Relaxed structures from a DFT study of Sb on O's site at the inversion domain boundary of the type IDB* on (10-10) in ZnO (P63mc)

They can include metastable forms and reference structures, such as a clean host or a free molecule. Learned potentials proposed many of the starting structures, and made any amorphous part.

A guest at one site (O143SbZn144, charge -1), relaxed in r2SCAN:
288
Lattice="9.7068 0 0 0 10.4233 0 0 0 33.7427" pbc="T T T"
O 3.307 3.239 0.674
O 9.634 3.239 0.674
Zn 3.311 0.01 0.806
Zn 9.629 0.01 0.806
O 6.47 8.45 0.847
O 3.302 8.472 0.81
O 9.639 8.472 0.81
Zn 6.47 0.009 0.856
O 6.47 3.223 0.854
Zn 0.049 5.211 0.884
Zn 3.185 5.211 0.884
Zn 6.47 5.193 0.891
Zn 1.617 2.458 1.386
O 1.617 0.48 1.67
O 1.617 6.088 1.68
Zn 1.617 8.055 1.739
O 4.868 0.67 1.788
O 8.072 0.67 1.788
Zn 4.819 2.664 1.821
Zn 8.121 2.664 1.821
O 4.837 5.812 1.805
O 8.104 5.812 1.805
Zn 4.861 7.785 1.794
Zn 8.08 7.785 1.794
Zn 4.91 0.007 3.634
Zn 8.031 0.007 3.634
O 4.907 8.47 3.632
O 8.034 8.47 3.631
Zn 1.617 0.195 3.669
O 4.95 3.246 3.697
O 7.991 3.246 3.697
Sb 1.617 3.357 3.652
Zn 4.803 5.222 3.708
Zn 8.138 5.222 3.708
Zn 1.617 5.815 3.668
O 1.617 8.548 3.665
O 6.47 5.82 4.619
Zn 6.47 7.779 4.601
Zn 3.277 8.054 4.637
Zn 9.664 8.054 4.637
O 3.323 0.465 4.693
O 9.617 0.465 4.693
O 6.47 0.63 4.662
Zn 6.47 2.602 4.685
O 3.321 6.09 4.672
O 9.62 6.09 4.672
Zn 3.531 2.438 4.837
Zn 9.409 2.438 4.837
Zn 3.244 5.206 6.424
Zn 9.697 5.206 6.424
Zn 6.47 5.21 6.484
O 6.47 8.421 6.487
Zn 6.47 10.398 6.517
O 6.47 3.225 6.563
O 0 8.457 6.573
O 3.234 8.457 6.573
Zn 3.243 10.418 6.601
Zn 9.698 10.418 6.601
O 3.331 3.234 6.661
O 9.61 3.234 6.661
O 1.617 0.639 7.448
Zn 1.617 2.674 7.394
O 1.617 5.757 7.395
O 4.854 5.791 7.423
O 8.086 5.791 7.423
Zn 1.617 7.773 7.398
Zn 4.862 7.802 7.403
Zn 8.079 7.802 7.403
O 4.882 0.589 7.485
O 8.059 0.589 7.485
Zn 4.914 2.626 7.553
Zn 8.027 2.626 7.553
Zn 1.617 0.643 9.4
Zn 4.861 0.574 9.438
Zn 8.08 0.574 9.438
O 1.617 2.66 9.405
Zn 1.617 5.778 9.351
Zn 4.851 5.81 9.373
Zn 8.09 5.81 9.373
O 1.617 7.809 9.385
O 4.855 7.842 9.391
O 8.087 7.842 9.391
O 4.872 2.601 9.507
O 8.069 2.601 9.507
Zn 0.006 3.242 10.312
Zn 3.228 3.242 10.312
O 3.236 5.219 10.306
O 6.471 5.228 10.316
O 9.705 5.219 10.306
Zn 0.009 8.437 10.272
Zn 3.225 8.437 10.272
Zn 6.471 8.424 10.296
O 0.015 10.419 10.322
O 3.219 10.419 10.322
Zn 6.471 3.254 10.381
O 6.471 10.401 10.36
Zn 0.003 0.645 12.175
Zn 3.232 0.645 12.175
Zn 6.471 0.647 12.201
O 0.005 2.618 12.2
O 3.23 2.618 12.2
O 6.471 2.617 12.249
Zn 0.001 5.864 12.159
Zn 3.233 5.864 12.159
Zn 6.471 5.86 12.177
O 0 7.835 12.171
O 3.235 7.835 12.171
O 6.471 7.829 12.191
O 1.617 0.016 13.114
O 4.845 0.016 13.117
O 8.096 0.016 13.117
Zn 1.617 3.258 13.107
Zn 4.838 3.255 13.118
Zn 8.103 3.255 13.118
O 1.617 5.234 13.1
O 4.847 5.232 13.104
O 8.094 5.232 13.104
Zn 1.617 8.464 13.085
Zn 4.848 8.464 13.089
Zn 8.093 8.464 13.089
Zn 1.617 0.654 14.966
Zn 4.85 0.654 14.97
Zn 8.092 0.654 14.97
O 1.617 2.63 14.982
O 4.848 2.628 14.991
O 8.093 2.628 14.991
Zn 1.617 5.868 14.956
Zn 4.851 5.867 14.96
Zn 8.09 5.867 14.96
O 1.617 7.842 14.965
O 4.851 7.842 14.969
O 8.09 7.842 14.969
O 0.002 0.025 15.903
O 3.233 0.025 15.903
O 6.471 0.025 15.899
Zn 0.003 3.264 15.9
Zn 3.231 3.264 15.9
Zn 6.471 3.262 15.894
O 0.001 5.24 15.896
O 3.233 5.24 15.896
O 6.471 5.239 15.893
Zn 0.001 8.473 15.886
Zn 3.233 8.473 15.886
Zn 6.471 8.473 15.884
Zn 0 0.658 17.76
Zn 3.234 0.658 17.76
Zn 6.471 0.658 17.758
O 0 2.633 17.767
O 3.234 2.633 17.767
O 6.471 2.634 17.764
Zn 0 5.871 17.755
Zn 3.235 5.871 17.755
Zn 6.471 5.87 17.753
O 0 7.846 17.758
O 3.235 7.846 17.758
O 6.471 7.846 17.756
O 1.617 0.028 18.689
O 4.853 0.028 18.687
O 8.088 0.028 18.687
Zn 1.617 3.267 18.685
Zn 4.853 3.266 18.682
Zn 8.088 3.266 18.682
O 1.617 5.242 18.685
O 4.853 5.241 18.684
O 8.088 5.241 18.684
Zn 1.617 8.476 18.68
Zn 4.853 8.476 18.678
Zn 8.088 8.476 18.678
O 1.617 2.631 20.548
O 4.852 2.632 20.547
O 8.089 2.632 20.547
O 1.617 7.844 20.546
O 4.853 7.844 20.545
O 8.089 7.844 20.545
Zn 1.617 0.655 20.554
Zn 4.853 0.655 20.553
Zn 8.089 0.655 20.553
Zn 1.617 5.869 20.551
Zn 4.853 5.868 20.55
Zn 8.089 5.868 20.55
O -0.001 0.025 21.474
O 3.235 0.025 21.474
O 6.471 0.025 21.474
Zn 0 3.265 21.465
Zn 3.235 3.265 21.465
Zn 6.471 3.265 21.463
O 0 5.238 21.473
O 3.235 5.238 21.473
O 6.471 5.237 21.472
Zn -0.001 8.476 21.466
Zn 3.235 8.476 21.466
Zn 6.471 8.477 21.466
O 0.002 2.617 23.325
O 3.232 2.617 23.325
O 6.471 2.618 23.324
O 0.001 7.831 23.328
O 3.233 7.831 23.328
O 6.471 7.831 23.328
Zn 0.001 0.639 23.354
Zn 3.234 0.639 23.354
Zn 6.471 0.639 23.354
Zn 0.001 5.853 23.353
Zn 3.233 5.853 23.353
Zn 6.471 5.853 23.352
O 4.852 0.029 24.249
O 8.089 0.029 24.249
Zn 1.617 3.219 24.237
Zn 4.851 3.221 24.227
Zn 8.09 3.221 24.227
O 4.852 5.248 24.249
O 8.089 5.248 24.249
Zn 1.617 8.425 24.244
Zn 4.852 8.424 24.24
Zn 8.089 8.424 24.24
O 1.617 0.03 24.254
O 1.617 5.246 24.255
O 1.617 3.17 26.193
O 4.848 3.169 26.182
O 8.093 3.169 26.182
Zn 1.617 5.196 26.23
Zn 4.851 5.195 26.225
Zn 8.09 5.195 26.224
O 1.617 8.379 26.203
O 4.85 8.378 26.199
O 8.091 8.378 26.199
Zn 1.617 10.405 26.227
Zn 4.849 10.404 26.221
Zn 8.092 10.404 26.221
O -0.001 0.587 27.119
O 3.235 0.587 27.119
O 6.47 0.585 27.106
Zn 3.236 2.565 27.101
Zn 6.47 2.562 27.078
Zn 9.705 2.565 27.101
O 3.236 5.798 27.125
O 6.47 5.8 27.116
O 9.705 5.798 27.125
Zn 0 7.775 27.121
Zn 3.234 7.775 27.121
Zn 6.47 7.775 27.11
O 6.47 3.202 28.928
O 3.241 3.195 28.96
O 9.7 3.195 28.96
Zn 3.238 5.169 29.012
Zn 6.47 5.171 29.002
Zn 9.703 5.169 29.011
O 0 8.403 28.984
O 3.234 8.403 28.984
O 6.47 8.402 28.973
Zn 3.236 10.375 29
Zn 6.47 10.371 28.983
Zn 9.705 10.375 29
O 1.617 0.589 29.901
O 4.859 0.592 29.893
O 8.082 0.592 29.893
Zn 1.617 2.566 29.879
Zn 4.872 2.57 29.878
Zn 8.069 2.57 29.878
O 1.617 5.807 29.912
O 4.856 5.807 29.915
O 8.084 5.807 29.915
Zn 1.617 7.782 29.932
Zn 4.856 7.78 29.923
Zn 8.085 7.78 29.923
O 1.617 3.214 31.721
O 4.906 3.223 31.712
O 8.035 3.223 31.712
Zn 1.617 5.193 31.804
Zn 4.862 5.195 31.81
Zn 8.079 5.195 31.81
O 1.617 8.418 31.786
O 4.861 8.42 31.771
O 8.079 8.42 31.771
Zn 1.617 10.392 31.79
Zn 4.871 10.392 31.774
Zn 8.07 10.392 31.774
Zn 3.278 2.596 32.592
Zn 9.663 2.596 32.592
O 3.248 0.619 32.664
O 6.47 0.614 32.712
O 9.693 0.619 32.664
Zn 6.47 2.601 32.749
O 3.239 5.819 32.71
O 6.47 5.827 32.744
O 9.702 5.819 32.71
Zn 3.242 7.787 32.725
Zn 6.47 7.803 32.742
Zn 9.698 7.787 32.725

A guest at one site (O143SbZn144, charge -1), relaxed in r2SCAN:
288
Lattice="9.7068 0 0 0 10.4233 0 0 0 33.7427" pbc="T T T"
Zn 3.533 10.26 0.649
Zn 9.411 10.26 0.648
O 3.322 3.471 0.808
O 9.621 3.471 0.809
Zn 3.277 5.437 0.84
Zn 9.667 5.437 0.84
O 3.323 8.283 0.792
O 9.62 8.283 0.792
O 6.472 8.44 0.825
Zn 6.472 10.416 0.795
O 6.472 3.206 0.859
Zn 6.472 5.168 0.873
O 4.953 0.63 1.792
O 7.99 0.63 1.792
Sb 1.618 0.736 1.848
Zn 4.806 2.604 1.776
Zn 8.138 2.604 1.776
Zn 1.618 3.193 1.814
O 1.618 5.93 1.82
Zn 4.909 7.81 1.848
Zn 8.034 7.81 1.848
Zn 1.618 8.001 1.819
O 4.906 5.85 1.851
O 8.037 5.85 1.851
Zn 4.82 0.041 3.666
Zn 8.123 0.041 3.666
O 4.838 3.189 3.68
O 8.105 3.189 3.68
Zn 4.862 5.162 3.69
Zn 8.082 5.162 3.69
Zn 1.618 5.429 3.746
O 4.869 8.469 3.694
O 8.074 8.469 3.694
O 1.618 3.462 3.806
O 1.618 8.281 3.817
Zn 1.618 10.258 4.114
O 6.472 0.597 4.629
Zn 0.05 2.58 4.595
Zn 3.186 2.58 4.595
Zn 6.472 2.564 4.587
O 6.472 5.819 4.639
Zn 6.472 7.798 4.615
O 3.302 5.842 4.676
O 9.641 5.842 4.676
Zn 3.314 7.8 4.669
Zn 9.63 7.8 4.669
O 3.311 0.612 4.816
O 9.633 0.612 4.816
O 3.24 3.192 6.518
O 6.472 3.198 6.483
O 9.703 3.192 6.518
Zn 3.244 5.162 6.514
Zn 6.472 5.176 6.495
Zn 9.699 5.162 6.514
O 6.472 8.411 6.503
Zn 6.472 10.398 6.48
O 3.25 8.416 6.555
O 9.693 8.416 6.555
Zn 3.279 10.392 6.648
Zn 9.664 10.392 6.648
Zn 1.618 2.592 7.406
Zn 4.863 2.59 7.4
Zn 8.08 2.59 7.4
O 1.618 5.773 7.429
O 4.863 5.771 7.444
O 8.08 5.771 7.444
Zn 1.618 7.795 7.405
Zn 4.874 7.794 7.423
Zn 8.069 7.794 7.423
O 1.618 0.561 7.492
O 4.909 0.57 7.5
O 8.034 0.57 7.5
Zn 1.618 0.631 9.44
Zn 4.872 0.632 9.439
Zn 8.071 0.632 9.439
O 1.618 2.653 9.395
O 4.857 2.658 9.392
O 8.087 2.658 9.392
Zn 1.618 5.82 9.385
Zn 4.857 5.815 9.396
Zn 8.087 5.815 9.396
O 1.618 7.85 9.391
O 4.859 7.846 9.401
O 8.084 7.846 9.401
O 3.243 0.018 10.333
O 9.7 0.018 10.333
Zn 3.238 3.256 10.284
Zn 6.472 3.256 10.292
Zn 9.705 3.256 10.284
O 0.003 5.233 10.315
O 3.234 5.234 10.315
O 6.472 5.232 10.327
Zn 0 8.461 10.279
Zn 3.237 8.461 10.279
Zn 6.472 8.459 10.297
O 6.472 0.012 10.364
Zn 3.238 0.666 12.185
Zn 6.472 0.669 12.208
Zn 9.705 0.666 12.185
O 0 2.638 12.174
O 3.237 2.639 12.174
O 6.472 2.64 12.182
Zn 0.001 5.88 12.169
Zn 3.235 5.88 12.169
Zn 6.472 5.878 12.179
O 6.472 7.848 12.186
O 0 7.851 12.172
O 3.236 7.851 12.172
O 1.618 0.034 13.109
O 4.85 0.032 13.12
O 8.094 0.032 13.12
Zn 1.618 3.271 13.087
Zn 4.851 3.272 13.091
Zn 8.092 3.272 13.091
O 1.618 5.246 13.101
O 4.851 5.247 13.104
O 8.093 5.247 13.104
Zn 1.618 8.481 13.086
Zn 4.851 8.48 13.091
Zn 8.092 8.48 13.091
Zn 1.618 0.669 14.965
Zn 4.852 0.67 14.973
Zn 8.091 0.67 14.973
O 1.618 2.644 14.963
O 4.853 2.645 14.967
O 8.09 2.645 14.967
Zn 1.618 5.879 14.958
Zn 4.853 5.879 14.962
Zn 8.09 5.879 14.962
O 1.618 7.855 14.961
O 4.853 7.854 14.966
O 8.09 7.854 14.966
O 0.003 0.037 15.896
O 3.233 0.037 15.896
O 6.472 0.037 15.897
Zn 0.002 3.275 15.886
Zn 3.235 3.275 15.886
Zn 6.472 3.275 15.886
O 0.002 5.25 15.892
O 3.235 5.25 15.892
O 6.472 5.25 15.892
Zn 0.002 8.485 15.884
Zn 3.235 8.485 15.884
Zn 6.472 8.484 15.884
Zn 0.001 0.667 17.756
Zn 3.236 0.667 17.756
Zn 6.472 0.667 17.758
O 0 2.643 17.753
O 3.236 2.643 17.753
O 6.472 2.643 17.754
Zn 0 5.878 17.754
Zn 3.236 5.878 17.754
Zn 6.472 5.878 17.754
O 0 7.853 17.751
O 3.236 7.853 17.751
O 6.472 7.853 17.752
O 1.618 0.034 18.678
O 4.853 0.034 18.679
O 8.09 0.034 18.679
Zn 1.618 3.272 18.678
Zn 4.854 3.272 18.679
Zn 8.089 3.272 18.679
O 1.618 5.247 18.68
O 4.854 5.247 18.681
O 8.089 5.247 18.681
Zn 1.618 8.482 18.675
Zn 4.854 8.482 18.675
Zn 8.09 8.482 18.675
Zn 1.618 0.66 20.545
Zn 4.854 0.659 20.547
Zn 8.089 0.659 20.547
O 1.618 2.636 20.54
O 4.854 2.635 20.542
O 8.089 2.635 20.542
Zn 1.618 5.87 20.549
O 1.618 7.845 20.536
O 4.854 7.845 20.537
O 8.089 7.845 20.538
Zn 4.854 5.87 20.55
Zn 8.089 5.87 20.55
O 0.001 0.025 21.46
O 3.235 0.025 21.46
O 6.472 0.026 21.462
Zn 0.001 3.266 21.466
Zn 3.236 3.266 21.466
Zn 6.472 3.265 21.468
O 0.001 5.237 21.468
O 3.236 5.237 21.468
O 6.472 5.237 21.469
Zn 0.001 8.477 21.459
Zn 3.235 8.477 21.459
Zn 6.472 8.477 21.46
Zn 0.004 0.64 23.34
Zn 3.232 0.64 23.34
Zn 6.472 0.639 23.345
O 0.002 2.619 23.325
O 3.234 2.619 23.325
O 6.472 2.618 23.328
O 0.003 7.824 23.316
O 3.234 7.824 23.316
O 6.472 7.824 23.318
Zn 0.002 5.846 23.352
Zn 3.235 5.846 23.352
Zn 6.472 5.845 23.353
O 1.618 0.026 24.234
O 4.85 0.025 24.224
O 8.093 0.025 24.224
Zn 1.618 3.212 24.247
Zn 4.852 3.211 24.244
Zn 8.091 3.211 24.244
O 4.853 5.24 24.248
O 8.091 5.24 24.248
Zn 1.618 8.421 24.232
Zn 4.852 8.421 24.225
Zn 8.091 8.421 24.225
O 1.618 5.241 24.253
O 1.618 3.171 26.203
O 4.847 3.17 26.2
O 8.096 3.17 26.2
Zn 1.618 5.195 26.23
Zn 4.848 5.193 26.224
Zn 8.095 5.193 26.224
O 1.618 8.38 26.188
O 4.848 8.381 26.181
O 8.095 8.381 26.181
Zn 1.618 10.409 26.207
Zn 4.839 10.41 26.197
Zn 8.104 10.41 26.197
O 6.472 0.597 27.047
O 0.005 0.59 27.1
O 3.231 0.59 27.1
Zn 0.003 2.568 27.13
Zn 3.233 2.568 27.13
Zn 6.472 2.571 27.112
O 0.001 5.801 27.123
O 3.236 5.801 27.123
O 6.472 5.797 27.108
Zn 0.001 7.778 27.107
Zn 3.235 7.778 27.107
Zn 6.472 7.772 27.081
O 6.472 8.4 28.941
Zn 6.472 10.37 28.909
O 0.009 3.197 28.989
O 3.228 3.197 28.989
O 6.472 3.197 28.971
Zn 0.003 5.168 29.009
Zn 3.233 5.168 29.009
Zn 6.472 5.164 28.991
O -0.001 8.406 28.968
O 3.237 8.406 28.968
Zn 0.014 10.382 28.986
Zn 3.222 10.382 28.986
O 4.873 0.607 29.81
O 8.07 0.607 29.81
O 1.618 0.597 29.897
Zn 4.854 2.581 29.927
Zn 8.09 2.581 29.927
O 1.618 5.811 29.913
O 4.86 5.798 29.906
O 8.083 5.798 29.906
Zn 1.618 7.789 29.913
Zn 4.862 7.77 29.889
Zn 8.081 7.77 29.889
Zn 1.618 2.57 29.955
O 4.883 8.421 31.735
O 8.06 8.421 31.735
Zn 4.914 10.395 31.664
Zn 8.029 10.395 31.664
Zn 1.618 0.032 31.82
O 1.618 3.184 31.814
O 4.857 3.204 31.779
O 8.087 3.204 31.779
Zn 1.618 5.154 31.795
Zn 4.861 5.17 31.795
Zn 8.082 5.17 31.795
O 1.618 8.467 31.751
O 3.332 0.622 32.571
O 9.611 0.622 32.571
Zn 3.239 7.807 32.638
Zn 9.704 7.807 32.638
O 6.472 0.611 32.665
Zn 6.472 2.596 32.741
O 0.001 5.847 32.653
O 3.236 5.847 32.653
O 6.472 5.806 32.734
Zn 6.472 7.78 32.723
Zn 3.245 2.595 32.801
Zn 9.698 2.595 32.801

A guest at one site (O143SbZn144, charge -1), relaxed in r2SCAN:
288
Lattice="9.7068 0 0 0 10.4233 0 0 0 33.7427" pbc="T T T"
Zn 3.297 0.006 0.834
Zn 6.422 0.006 0.834
Sb 0.009 3.356 0.841
O 3.294 8.469 0.834
O 6.424 8.469 0.834
Zn 0.006 0.195 0.865
O 3.343 3.248 0.892
O 6.379 3.248 0.893
Zn 3.193 5.223 0.908
Zn 6.525 5.223 0.908
Zn 0.006 5.814 0.869
O 0.006 8.549 0.867
O 4.859 5.822 1.825
Zn 4.859 7.783 1.81
Zn 1.665 8.055 1.845
Zn 8.054 8.054 1.844
O 1.711 0.474 1.892
O 8.008 0.474 1.892
O 4.86 0.633 1.859
Zn 4.861 2.608 1.889
O 1.71 6.088 1.875
O 8.008 6.088 1.875
Zn 1.924 2.451 2.036
Zn 7.799 2.45 2.034
Zn 1.633 5.207 3.624
Zn 8.086 5.207 3.624
Zn 4.859 5.208 3.686
O 4.859 8.419 3.693
Zn 4.86 10.393 3.705
O 4.86 3.224 3.764
O 1.623 8.461 3.775
O 8.095 8.46 3.775
Zn 1.628 10.421 3.791
Zn 8.091 10.421 3.79
O 1.721 3.233 3.858
O 7.999 3.233 3.857
Zn 0.006 2.64 4.599
O 0.006 5.793 4.609
O 3.244 5.814 4.645
O 6.475 5.814 4.645
Zn 0.006 7.76 4.624
Zn 3.249 7.778 4.625
Zn 6.47 7.778 4.625
O 3.272 0.608 4.693
O 6.447 0.608 4.692
O 0.006 0.655 4.674
Zn 3.303 2.577 4.76
Zn 6.417 2.577 4.759
O 0.006 3.209 6.526
Zn 0.006 5.184 6.475
Zn 3.24 5.196 6.502
Zn 6.478 5.196 6.502
O 0.006 8.424 6.509
O 3.248 8.412 6.516
O 6.471 8.412 6.516
Zn 0.006 10.403 6.52
Zn 3.252 10.385 6.547
Zn 6.467 10.385 6.547
O 3.26 3.221 6.616
O 6.459 3.221 6.615
O 1.625 0.572 7.446
O 8.094 0.572 7.446
Zn 1.609 2.603 7.426
Zn 8.11 2.603 7.426
O 1.615 5.789 7.42
O 4.859 5.788 7.436
O 8.104 5.789 7.42
Zn 1.621 7.812 7.398
Zn 4.86 7.805 7.415
Zn 8.098 7.812 7.398
O 4.859 0.568 7.479
Zn 4.86 2.601 7.504
Zn 1.622 0.606 9.4
Zn 4.858 0.59 9.432
Zn 8.094 0.606 9.4
O 1.619 2.632 9.408
O 8.098 2.632 9.408
Zn 1.619 5.817 9.373
Zn 4.858 5.816 9.389
Zn 8.096 5.817 9.373
O 1.622 7.847 9.381
O 4.858 7.848 9.395
O 8.095 7.847 9.381
O 4.858 2.615 9.466
O 0.005 0.007 10.317
O 3.23 0.001 10.328
O 6.486 0.001 10.328
Zn 0.005 3.247 10.296
Zn 3.228 3.248 10.306
Zn 6.489 3.248 10.306
O 0.005 5.226 10.305
O 3.235 5.226 10.306
O 6.481 5.226 10.306
Zn 3.235 8.447 10.283
Zn 6.482 8.446 10.283
Zn 0.005 8.452 10.276
Zn 0.005 0.657 12.171
Zn 3.237 0.658 12.179
Zn 6.479 0.658 12.179
O 0.005 2.63 12.18
O 3.235 2.63 12.19
O 6.481 2.63 12.19
Zn 0.005 5.871 12.161
Zn 3.239 5.869 12.165
Zn 6.478 5.869 12.165
O 0.005 7.843 12.166
O 3.239 7.84 12.172
O 6.477 7.84 12.172
O 1.619 0.025 13.104
O 4.858 0.026 13.101
O 8.097 0.025 13.104
Zn 1.618 3.265 13.096
Zn 4.858 3.262 13.091
Zn 8.098 3.265 13.097
O 1.62 5.241 13.096
O 4.858 5.239 13.093
O 8.096 5.241 13.096
Zn 1.621 8.473 13.084
Zn 4.858 8.473 13.083
Zn 8.095 8.473 13.084
Zn 1.621 0.663 14.961
Zn 4.858 0.663 14.959
Zn 8.095 0.663 14.961
O 1.621 2.638 14.967
O 4.858 2.638 14.964
O 8.095 2.638 14.967
Zn 1.622 5.876 14.955
Zn 4.858 5.875 14.952
Zn 8.094 5.876 14.955
O 4.858 7.85 14.957
O 1.622 7.85 14.958
O 8.094 7.85 14.958
O 0.005 0.033 15.89
O 3.24 0.033 15.888
O 6.476 0.033 15.888
Zn 0.005 3.272 15.885
Zn 3.241 3.271 15.882
Zn 6.476 3.271 15.882
O 0.005 5.247 15.885
O 3.24 5.247 15.884
O 6.476 5.247 15.884
Zn 0.005 8.481 15.881
Zn 3.24 8.481 15.879
Zn 6.476 8.481 15.879
O 0.005 2.641 17.749
O 3.24 2.641 17.747
O 6.476 2.641 17.747
Zn 0.005 5.878 17.749
Zn 3.24 5.878 17.748
Zn 6.476 5.878 17.748
O 0.005 7.853 17.747
O 3.24 7.853 17.746
O 6.476 7.853 17.746
Zn 0.005 0.665 17.752
Zn 3.24 0.665 17.751
Zn 6.476 0.665 17.751
O 1.622 0.035 18.675
O 4.858 0.035 18.674
O 8.093 0.035 18.675
Zn 1.622 3.273 18.671
Zn 4.858 3.273 18.669
Zn 8.094 3.273 18.671
O 1.622 5.248 18.673
O 4.858 5.248 18.673
O 8.094 5.248 18.673
Zn 1.622 8.483 18.673
Zn 4.858 8.483 18.673
Zn 8.094 8.483 18.673
Zn 1.621 0.661 20.545
Zn 4.858 0.661 20.545
Zn 8.095 0.661 20.545
O 1.62 2.637 20.53
O 4.858 2.638 20.529
O 8.096 2.637 20.53
Zn 1.621 5.875 20.544
Zn 4.858 5.874 20.544
Zn 8.095 5.874 20.544
O 1.621 7.85 20.535
O 4.858 7.85 20.535
O 8.095 7.85 20.535
Zn 3.238 3.271 21.448
Zn 6.478 3.271 21.448
O 0.005 0.031 21.465
O 3.239 0.031 21.46
O 6.477 0.031 21.46
Zn 0.005 3.27 21.457
O 0.005 5.243 21.464
O 3.239 5.243 21.459
O 6.477 5.243 21.459
Zn 0.005 8.482 21.463
Zn 3.239 8.483 21.459
Zn 6.477 8.483 21.459
Zn 3.238 0.643 23.346
Zn 6.478 0.643 23.345
O 0.005 2.622 23.313
O 3.236 2.621 23.302
O 6.48 2.621 23.302
Zn 3.237 5.859 23.344
Zn 6.48 5.859 23.344
O 0.004 7.835 23.321
O 3.236 7.836 23.316
O 6.48 7.836 23.316
Zn 0.005 0.643 23.351
Zn 0.005 5.857 23.351
O 1.623 0.033 24.243
O 4.858 0.029 24.23
O 8.093 0.033 24.243
Zn 1.624 3.226 24.221
Zn 4.858 3.232 24.196
Zn 8.092 3.226 24.221
O 1.623 5.252 24.245
O 4.858 5.259 24.234
O 8.093 5.252 24.245
Zn 1.621 8.428 24.241
Zn 4.858 8.423 24.229
Zn 8.094 8.428 24.241
O 4.859 3.175 26.141
O 1.629 3.171 26.173
O 8.088 3.171 26.173
Zn 1.626 5.198 26.227
Zn 4.859 5.197 26.216
Zn 8.092 5.198 26.227
O 1.623 8.382 26.197
O 4.859 8.379 26.184
O 8.095 8.382 26.197
Zn 1.624 10.407 26.221
Zn 4.859 10.402 26.204
Zn 8.093 10.407 26.221
O 0.005 0.588 27.108
O 3.248 0.59 27.1
O 6.47 0.59 27.1
Zn 0.005 2.565 27.07
Zn 3.259 2.568 27.07
Zn 6.458 2.568 27.071
O 0.005 5.805 27.114
O 3.245 5.804 27.117
O 6.472 5.804 27.117
Zn 0.005 7.782 27.124
Zn 3.244 7.779 27.114
Zn 6.473 7.779 27.114
O 0.006 3.208 28.921
O 3.295 3.217 28.911
O 6.423 3.217 28.911
Zn 0.006 5.184 29.009
Zn 3.25 5.185 29.015
Zn 6.467 5.185 29.015
O 0.006 8.411 28.986
O 3.25 8.411 28.971
O 6.468 8.411 28.971
Zn 0.005 10.381 28.998
Zn 3.26 10.38 28.983
Zn 6.458 10.381 28.983
Zn 1.667 2.591 29.788
Zn 8.051 2.591 29.788
O 1.637 0.613 29.864
O 4.859 0.609 29.914
O 8.081 0.613 29.864
Zn 4.859 2.596 29.946
O 1.627 5.814 29.911
O 4.859 5.821 29.944
O 8.09 5.814 29.91
Zn 1.631 7.782 29.924
Zn 4.859 7.798 29.942
Zn 8.087 7.782 29.924
O 1.697 3.235 31.613
O 8.021 3.235 31.613
Zn 1.701 0.006 31.749
Zn 8.017 0.006 31.749
Zn 4.859 0.004 31.801
O 4.859 3.22 31.794
Zn 1.573 5.207 31.829
Zn 4.859 5.19 31.835
Zn 8.144 5.207 31.829
O 4.859 8.446 31.79
O 1.691 8.468 31.753
O 8.028 8.468 31.753
Zn 0.006 2.455 32.32
O 0.006 0.478 32.611
O 0.006 6.086 32.623
O 3.257 0.668 32.731
O 6.462 0.668 32.731
O 3.226 5.811 32.748
O 6.492 5.811 32.748
Zn 3.25 7.783 32.739
Zn 6.469 7.784 32.739
Zn 0.006 8.054 32.684
Zn 3.209 2.663 32.762
Zn 6.51 2.662 32.762
